Relaxed surfaces of CdHg3Sn4B8O24 (R-3)

Miller indices refer to the conventional cell with roughly a = 9.8 Å, c = 15.8 Å. A slab's termination, or an adsorbate's site, needn't be the most stable one. Unless it was free, the lattice is the bulk crystal's, which may come from another functional.

A (10-11) slab (16 B, 2 Cd, 6 Hg, 48 O and 8 Sn atoms), relaxed in r2SCAN+rVV10 with the first 48 atoms held:
80
Lattice="7.7046 0 0 -1.522 7.5528 0 0 0 31.387" pbc="T T F"
O 1.14 3.608 11.783
O 4.236 7.38 11.781
B 6.677 0.845 11.885
B 2.071 4.611 11.893
B 2.648 1.002 12.022
B 5.723 4.763 12.018
O 3.589 2.002 12.11
O -1.055 5.773 12.132
O 2.556 0.038 13
O 7.485 0.914 12.997
O 5.64 3.808 13.004
O 2.871 4.686 13.007
Hg 0.047 3.115 13.823
Sn 3.9 3.115 13.823
Sn -0.714 6.891 13.823
Hg 3.139 6.891 13.823
O 4.928 1.543 14.639
O 2.159 2.421 14.642
O 0.315 5.315 14.65
O 5.243 6.191 14.647
O 1.149 0.456 15.514
O 4.211 4.227 15.536
B 2.076 1.466 15.629
B 5.152 5.227 15.624
B 5.728 1.618 15.753
B 1.122 5.385 15.761
O 6.659 2.622 15.863
O 2.042 6.402 15.865
O 5.643 0.651 16.725
O 2.87 1.565 16.748
O 1.061 4.412 16.733
O 5.967 5.307 16.729
Sn -0.714 3.738 17.548
Cd 3.139 3.738 17.548
Hg -1.475 7.514 17.548
Sn 2.378 7.514 17.548
O 3.407 5.911 18.348
O 0.31 2.169 18.367
O 5.216 3.063 18.363
O 0.634 6.824 18.37
O 4.236 1.073 19.23
O -0.382 4.853 19.232
B 5.155 2.091 19.334
B 0.549 5.857 19.342
B 1.126 2.248 19.471
B 4.201 6.009 19.467
O 2.067 3.248 19.559
O 5.128 7.019 19.582
O -0.074 1.545 8.543
O 3.077 5.277 8.536
B 6.812 0.528 8.89
B 2.263 4.254 8.876
O 5.417 0.552 9.046
O 0.857 4.293 9.001
O 2.719 2.998 9.269
O 5.768 6.814 9.262
Hg 0.048 6.155 9.982
Cd 4.671 2.404 10.12
Sn 0.849 2.457 10.061
Sn 3.929 6.237 10.062
O 1.867 0.873 10.883
O 4.959 4.622 10.866
O 6.75 1.908 11.008
O 2.152 5.669 11.008
O 1.038 1.196 20.368
O 4.125 4.96 20.369
O 5.938 2.215 20.47
O 1.328 5.982 20.48
Sn 6.936 0.634 21.295
Sn 2.331 4.401 21.296
Hg 3.103 0.706 21.362
Hg 6.193 4.489 21.367
O 5.069 0.104 22.115
O 0.458 3.87 22.1
O 2.311 2.591 22.379
O 5.398 6.37 22.377
B 0.908 2.608 22.496
B 3.997 6.389 22.501
O 0.093 1.587 22.825
O 3.181 5.368 22.825

A (01-12) slab (16 B, 2 Cd, 6 Hg, 48 O and 8 Sn atoms), relaxed in r2SCAN+rVV10 with the first 36 atoms held:
80
Lattice="7.7046 0 0 0 9.7606 0 0 0 24.9148" pbc="T T F"
O 3.354 3.241 10.346
O 3.359 8.112 10.345
B 0.495 2.453 10.912
B 0.491 7.311 10.908
Sn 2.33 0 11.014
Hg 6.183 0 11.014
O 4.078 1.081 11.016
O 0.555 3.822 11.026
Sn 2.33 4.88 11.014
Cd 6.183 4.88 11.014
O 4.105 5.938 11.003
O 0.582 8.68 11.012
B 4.17 2.45 11.12
B 4.166 7.308 11.117
O 1.302 1.649 11.683
O 1.307 6.519 11.682
O 5.111 3.029 11.94
O 5.086 7.886 11.961
O 2.662 4.316 12.954
O 2.671 9.192 12.96
O 6.45 0.802 13.224
O 6.451 5.674 13.19
B 3.593 4.88 13.791
B 3.598 9.758 13.805
O 3.681 1.367 13.896
Hg 1.569 2.44 13.896
Sn 5.422 2.44 13.896
O 7.162 3.513 13.896
O 3.678 6.247 13.901
Hg 1.569 7.32 13.896
Sn 5.422 7.32 13.896
O 7.165 8.394 13.891
B 7.25 0 14.001
B 7.245 4.883 13.988
O 4.393 4.079 14.568
O 4.392 8.967 14.603
O 4.006 4.24 7.322
O 3.985 9.149 7.294
O 0.264 0.89 7.384
O 0.258 5.768 7.379
O 5.235 1.319 7.918
O 5.227 6.189 7.947
B 5.035 9.68 7.923
O 0.902 3.57 8.05
B 5.036 4.789 7.969
Hg 3.099 2.427 8.079
Hg 3.106 7.325 8.071
O 0.904 8.446 8.06
B 1.025 0.063 8.157
Sn 6.948 2.384 8.219
B 1.025 4.946 8.154
Sn 6.95 7.252 8.228
O 5.946 8.931 8.689
O 5.948 4.06 8.761
O 1.963 0.615 9.042
O 1.957 5.499 9.04
O 7.231 1.869 10.131
O 7.208 6.727 10.151
O 0.532 0.558 14.774
O 0.51 5.452 14.777
O 5.813 1.805 15.848
O 5.777 6.696 15.853
O 1.789 3.247 16.232
O 1.745 8.109 16.242
Sn 0.788 0.047 16.696
B 6.723 2.367 16.742
Sn 0.771 4.937 16.701
Hg 4.625 4.878 16.847
B 6.686 7.267 16.754
Cd 4.631 9.729 16.763
O 2.564 1.081 16.922
O 6.827 3.746 16.868
O 6.769 8.654 16.852
B 2.73 2.49 16.955
O 2.494 5.973 17
B 2.697 7.378 17.001
O 7.496 1.551 17.527
O 7.455 6.447 17.527
O 3.785 3.014 17.583
O 3.744 7.93 17.584

A (0001) slab (16 B, 2 Cd, 6 Hg, 48 O and 8 Sn atoms), relaxed in r2SCAN+rVV10 with the first 36 atoms held:
80
Lattice="9.7606 0 0 -4.8803 8.4529 0 0 0 24.888" pbc="T T F"
B 0 0 10.987
O 4.312 1.242 11.007
O -0.565 1.252 11.01
O 1.639 3.111 11.004
O 6.529 3.114 11.007
O -1.058 4.108 11.036
O 3.799 4.098 11.007
B -2.428 4.23 10.994
B 2.431 4.235 10.994
O -3.006 5.478 11.004
O 1.852 5.483 11.036
O -0.794 7.315 11.036
O 4.079 7.338 11.01
O -3.514 8.316 11.01
O 1.367 8.317 11.004
B -0.003 8.44 10.994
Hg 2.44 1.409 12.444
Hg 7.32 1.409 12.444
Cd 0 5.635 12.444
Hg 4.88 5.635 12.444
O 0.568 1.576 13.881
O 5.445 1.566 13.878
B 0.003 2.83 13.894
B 4.88 2.818 13.901
O -1.367 2.954 13.884
O 3.514 2.954 13.878
O 5.682 3.933 13.878
O 0.794 3.955 13.852
O -1.852 5.788 13.852
O 3.006 5.792 13.884
B -2.431 7.035 13.894
B 2.428 7.04 13.894
O -3.799 7.173 13.881
O 1.058 7.162 13.852
O -1.639 8.16 13.884
O 3.231 8.157 13.881
Hg -2.402 4.197 7.928
Cd -4.848 8.428 7.907
O 7.784 0.077 8.53
O 1.073 1.666 8.518
O 8.257 2.336 8.461
O 5.297 4.318 8.508
O -1.352 5.949 8.452
O 5.772 6.613 8.522
O 2.882 0.157 8.584
B 7.265 1.347 8.583
B 2.467 1.449 8.619
O 5.972 1.622 8.621
O 0.437 4.395 8.59
B 4.807 5.602 8.591
B 0.038 5.689 8.593
O 3.506 5.852 8.606
O 3.22 2.546 8.678
O 0.786 6.787 8.67
Sn 4.825 2.774 9.8
Sn 0.048 2.868 9.808
Sn 2.383 6.996 9.808
Sn -2.386 7.092 9.81
Sn 4.932 0.035 15.081
Sn 7.275 4.18 15.08
Sn 2.485 4.268 15.083
Sn 4.831 8.402 15.079
O 6.533 0.25 16.206
O 4.09 4.48 16.21
O 3.807 1.201 16.266
B 7.281 1.347 16.287
B 2.513 1.465 16.307
O 6.889 2.642 16.289
O 1.366 5.43 16.272
B 4.841 5.574 16.287
B 0.072 5.692 16.314
O 4.45 6.87 16.293
O 1.522 0.477 16.394
O 8.668 1.079 16.439
O 2.015 2.746 16.387
O -0.916 4.701 16.397
O 6.231 5.311 16.432
O -0.423 6.972 16.395
Hg -0.056 2.831 16.975
Hg -2.494 7.066 16.975

A (11-23) slab (24 B, 3 Cd, 9 Hg, 72 O and 12 Sn atoms), relaxed in r2SCAN+rVV10 with the first 48 atoms held:
120
Lattice="7.7046 0 0 -1.522 15.7348 0 0 0 26.9744" pbc="T T F"
O 2.156 6.553 11.218
O 5.243 14.411 11.214
B 2.071 5.241 11.616
B 5.152 13.099 11.619
B 5.723 5.315 11.798
B 1.122 13.173 11.814
O 5.64 4.007 12.215
O 1.061 11.856 12.21
O 6.65 6.151 12.377
O 2.042 14.02 12.387
O 4.928 1.238 12.583
Hg 0.047 3.009 12.608
Sn 3.9 3.009 12.608
O 2.871 4.779 12.633
O 0.31 9.106 12.587
Sn -0.714 10.876 12.608
Cd 3.139 10.876 12.608
O 5.967 12.646 12.629
O 4.236 7.732 12.829
O -0.373 15.601 12.838
O 2.159 2.01 13.001
O 5.216 9.896 13.006
B 2.076 0.702 13.418
B 5.155 8.58 13.402
B 5.728 0.777 13.6
B 1.126 8.653 13.597
O 1.034 7.342 14.002
O 4.121 15.2 13.998
O 2.067 9.492 14.148
O 6.659 1.609 14.171
O 3.407 12.411 14.341
O 0.315 4.556 14.378
Hg 3.139 6.335 14.396
Sn 6.991 6.335 14.396
O 5.963 8.114 14.414
Sn 2.378 14.202 14.396
Hg 6.23 14.202 14.396
O 2.87 0.259 14.45
O 4.211 3.178 14.644
O -0.382 11.061 14.62
O 5.243 5.328 14.79
O 0.634 13.205 14.794
B 5.152 4.017 15.195
B 0.549 11.893 15.192
B 1.122 4.091 15.39
B 4.201 11.968 15.374
O 1.061 2.774 15.785
O 4.118 10.66 15.791
O 3.046 4.858 8.499
O 6.134 12.668 8.486
O 1.096 6.046 8.611
B 2.511 6.158 8.628
O 4.209 13.86 8.605
B 5.621 13.987 8.625
O 1.946 2.266 8.855
O 3.255 7.249 8.862
O 4.985 10.111 8.887
O -1.337 15.065 8.853
Hg 0.289 11.85 9.022
O 7.007 3.331 9.149
Sn 1.177 4.072 9.083
Sn 4.238 11.906 9.132
O 2.334 11.169 9.189
Cd 4.84 3.917 9.273
O 5.538 1.564 9.428
O 0.928 9.327 9.433
B 6.75 2.03 9.735
B 2.087 9.85 9.793
B 2.675 1.879 9.945
B 5.76 9.751 9.969
O 2.656 0.562 10.347
O 5.728 8.433 10.371
O 3.416 2.829 10.628
O 6.498 10.705 10.622
O -0.074 1.521 10.676
O 4.951 5.73 10.736
Hg 0.172 7.602 10.658
Hg 3.301 15.516 10.654
Sn 3.921 7.557 10.751
O 2.986 9.422 10.752
O 0.323 13.61 10.783
Sn -0.671 15.406 10.754
O 1.118 4.423 11.056
O 4.177 12.278 11.092
O 2.082 4.915 15.943
O 5.16 12.787 15.934
Cd 3.025 1.707 16.243
O 5.951 3.59 16.228
Sn 2.344 9.671 16.245
O 1.339 11.458 16.225
Sn 6.957 1.803 16.253
O 3.282 7.828 16.31
Hg 6.103 9.603 16.316
O -1.364 15.688 16.296
O -0.236 6.509 16.383
O 2.866 14.38 16.376
O 5.13 0.929 16.63
O 0.544 8.776 16.633
B 0.507 7.46 17.038
B 3.587 15.348 17.035
B 4.192 7.387 17.249
B -0.426 15.267 17.224
O 2.254 0.075 17.527
O 5.353 7.912 17.6
O 3.947 6.057 17.834
O -0.678 13.944 17.827
Sn 2.039 5.31 17.894
Sn 5.109 13.201 17.884
Hg 5.987 5.355 17.991
Hg 1.346 13.236 17.99
O 1.276 7.099 18.125
O 4.352 14.99 18.128
O -0.094 2.148 18.153
O 2.988 10.03 18.152
B 0.662 3.221 18.379
O 2.074 3.349 18.395
B 3.726 11.114 18.385
O 5.136 11.255 18.425
O 0.144 4.539 18.528
O 3.202 12.431 18.516

A (10-11) slab (24 B, 3 Cd, 9 Hg, 72 O and 12 Sn atoms), relaxed in r2SCAN+rVV10 with the first 48 atoms held:
120
Lattice="7.7046 0 0 -1.522 7.5528 0 0 0 38.8363" pbc="T T F"
O 1.149 0.456 15.514
O 4.211 4.227 15.536
B 2.076 1.466 15.629
B 5.152 5.227 15.624
B 5.728 1.618 15.753
B 1.122 5.385 15.761
O 6.659 2.622 15.863
O 2.042 6.402 15.865
O 5.643 0.651 16.725
O 2.87 1.565 16.748
O 1.061 4.412 16.733
O 5.967 5.307 16.729
Sn -0.714 3.738 17.548
Cd 3.139 3.738 17.548
Hg -1.475 7.514 17.548
Sn 2.378 7.514 17.548
O 3.407 5.911 18.348
O 0.31 2.169 18.367
O 5.216 3.063 18.363
O 0.634 6.824 18.37
O 4.236 1.073 19.23
O -0.382 4.853 19.232
B 5.155 2.091 19.334
B 0.549 5.857 19.342
B 1.126 2.248 19.471
B 4.201 6.009 19.467
O 2.067 3.248 19.559
O 5.128 7.019 19.582
O 1.034 1.284 20.449
O 5.963 2.16 20.446
O 4.118 5.054 20.453
O 1.349 5.932 20.456
Hg 3.139 0.584 21.272
Sn 6.991 0.584 21.272
Sn 2.378 4.361 21.272
Hg 6.23 4.361 21.272
O 3.406 2.789 22.089
O 0.637 3.667 22.091
O -1.207 6.561 22.099
O 3.721 7.437 22.096
O 7.332 1.702 22.963
O 2.689 5.473 22.986
B 0.554 2.712 23.078
B 3.63 6.473 23.074
B 4.206 2.864 23.203
B -0.4 6.63 23.21
O 2.042 0.095 23.314
O 5.137 3.868 23.312
O -0.078 1.626 8.564
O 3.092 5.344 8.558
B 6.814 0.602 8.898
B 2.28 4.318 8.886
O 0.875 4.369 9.01
O 5.423 0.633 9.066
O 5.769 6.881 9.245
O 2.726 3.053 9.264
Hg 0.051 6.2 9.965
Sn 0.87 2.522 10.071
Sn 3.95 6.307 10.075
Cd 4.675 2.449 10.152
O 1.839 0.884 10.874
O 4.947 4.655 10.859
O 6.793 2.021 11.075
O 2.185 5.796 11.061
O 1.179 3.707 11.738
O 4.276 7.482 11.753
B 6.706 0.949 11.939
B 2.085 4.727 11.925
B 2.625 0.986 12.01
B 5.717 4.775 12.009
O 3.554 2.003 12.105
O -1.074 5.792 12.117
O 2.534 0.056 13.01
O 5.615 3.834 13.005
O 2.882 4.721 13.044
O 7.501 0.946 13.059
Hg 0.057 3.145 13.802
Sn 3.889 3.119 13.828
Sn -0.719 6.885 13.825
Hg 3.15 6.921 13.808
O 4.929 1.545 14.633
O 2.156 2.428 14.647
O 0.318 5.311 14.643
O 5.241 6.196 14.651
O 4.122 1.89 24.169
O 1.346 2.811 24.201
O -0.46 5.652 24.178
O 4.442 6.555 24.184
Sn 2.38 1.212 24.999
Hg 6.215 1.181 25.003
Cd 1.608 4.962 25
Sn 5.473 4.988 24.999
O 0.642 0.499 25.802
O 6.476 3.381 25.773
O 3.704 4.289 25.787
O 1.867 7.129 25.756
O 2.734 2.312 26.693
O 5.823 6.088 26.696
B 3.636 3.345 26.781
B -0.968 7.108 26.792
B -0.414 3.39 26.876
B 2.662 7.153 26.874
O 0.509 4.401 27.037
O 5.085 0.625 27.069
O 7.184 2.331 27.759
O 2.57 6.089 27.754
O 4.429 3.453 27.914
O -0.178 7.215 27.925
Sn 5.391 1.827 28.727
Sn 0.791 5.588 28.724
Hg 1.576 1.906 28.808
Hg 4.666 5.693 28.816
O 3.551 1.298 29.576
O 6.646 5.063 29.555
O 0.784 3.761 29.806
O 3.871 7.543 29.806
B 3.994 0.021 29.937
B -0.617 3.792 29.931
O 6.271 2.771 30.249
O 1.655 6.549 30.245
